Relaxed surfaces of SbAs4Ga5 (P21)

Miller indices refer to the conventional cell with roughly a = 7.0 Å, b = 6.7 Å, c = 10.7 Å, beta = 109.1°. A slab's termination, or an adsorbate's site, needn't be the most stable one. Unless it was free, the lattice is the bulk crystal's, which may come from another functional.

A (001) slab (16 As, 20 Ga and 4 Sb atoms), relaxed in r2SCAN+rVV10 with the first 16 atoms held:
40
Lattice="6.6713 0 0 0 6.9981 0 0 0 32.5523" pbc="T T F"
As 0.845 2.34 13.237
Ga 6.643 4.637 13.29
As 4.169 4.655 13.3
Ga 3.301 2.372 13.382
Ga 6.637 1.124 15.165
As 0.833 5.839 15.246
As 4.181 1.156 15.31
Ga 3.307 5.857 15.257
As 4.178 4.712 17.243
Sb 0.847 2.343 17.307
Ga 3.47 2.362 17.325
Ga 6.633 4.803 17.288
Ga 3.302 5.874 19.204
As 4.184 1.15 19.331
As 0.848 5.843 19.318
Ga 6.638 1.119 19.446
Sb 0.776 5.653 6.886
As 4.13 1.301 6.956
Ga 6.387 0.895 7.652
Ga 3.185 6.211 7.672
Ga 3.317 2.334 9.026
As 0.852 2.352 9.22
As 4.182 4.63 9.228
Ga 6.66 4.668 9.225
Ga 0.134 1.128 11.237
Sb 4.175 1.165 11.23
Ga 3.294 5.693 11.267
As 0.833 5.765 11.271
Ga 0.136 4.639 21.334
Ga 3.301 2.187 21.357
As 0.84 2.279 21.407
Sb 4.175 4.662 21.353
As 4.179 1.121 23.407
As 0.849 5.862 23.379
Ga 6.67 1.194 23.454
Ga 3.321 5.818 23.566
Ga 3.075 2.711 24.877
Ga 6.394 4.303 24.873
As 0.801 2.257 25.521
As 4.143 4.732 25.61

A (001) slab (16 As, 20 Ga and 4 Sb atoms), relaxed in r2SCAN+rVV10 with the first 17 atoms held:
40
Lattice="6.6713 0 0 0 6.9981 0 0 0 32.6058" pbc="T T F"
Ga 3.301 2.372 11.421
Ga 6.637 1.124 13.204
As 4.181 1.156 13.349
As 0.833 5.839 13.285
Ga 3.307 5.857 13.295
Sb 0.847 2.343 15.346
As 4.178 4.712 15.281
Ga 6.633 4.803 15.327
Ga 3.47 2.362 15.363
Ga 3.302 5.874 17.243
As 4.184 1.15 17.37
As 0.848 5.843 17.357
Ga 6.638 1.119 17.484
Ga 3.298 2.19 19.4
As 0.842 2.282 19.446
Ga 0.134 4.631 19.364
Sb 4.183 4.65 19.381
As 0.772 2.254 7.064
As 4.126 4.803 7.074
Ga 3.042 2.753 7.629
Ga 6.373 4.292 7.767
Ga 0.156 1.196 9.194
Ga 3.308 5.644 9.237
Sb 4.192 1.118 9.283
As 0.84 5.807 9.303
As 0.841 2.336 11.271
Ga 6.645 4.644 11.322
As 4.163 4.661 11.329
Ga 6.639 1.131 21.415
As 4.162 1.162 21.449
As 0.835 5.821 21.412
Ga 3.296 5.872 21.509
As 0.835 2.349 23.379
As 4.181 4.628 23.442
Ga 6.659 4.672 23.428
Ga 3.321 2.309 23.468
Ga 6.391 0.886 24.955
Ga 3.171 6.185 24.994
As 4.115 1.316 25.567
Sb 0.758 5.652 25.775
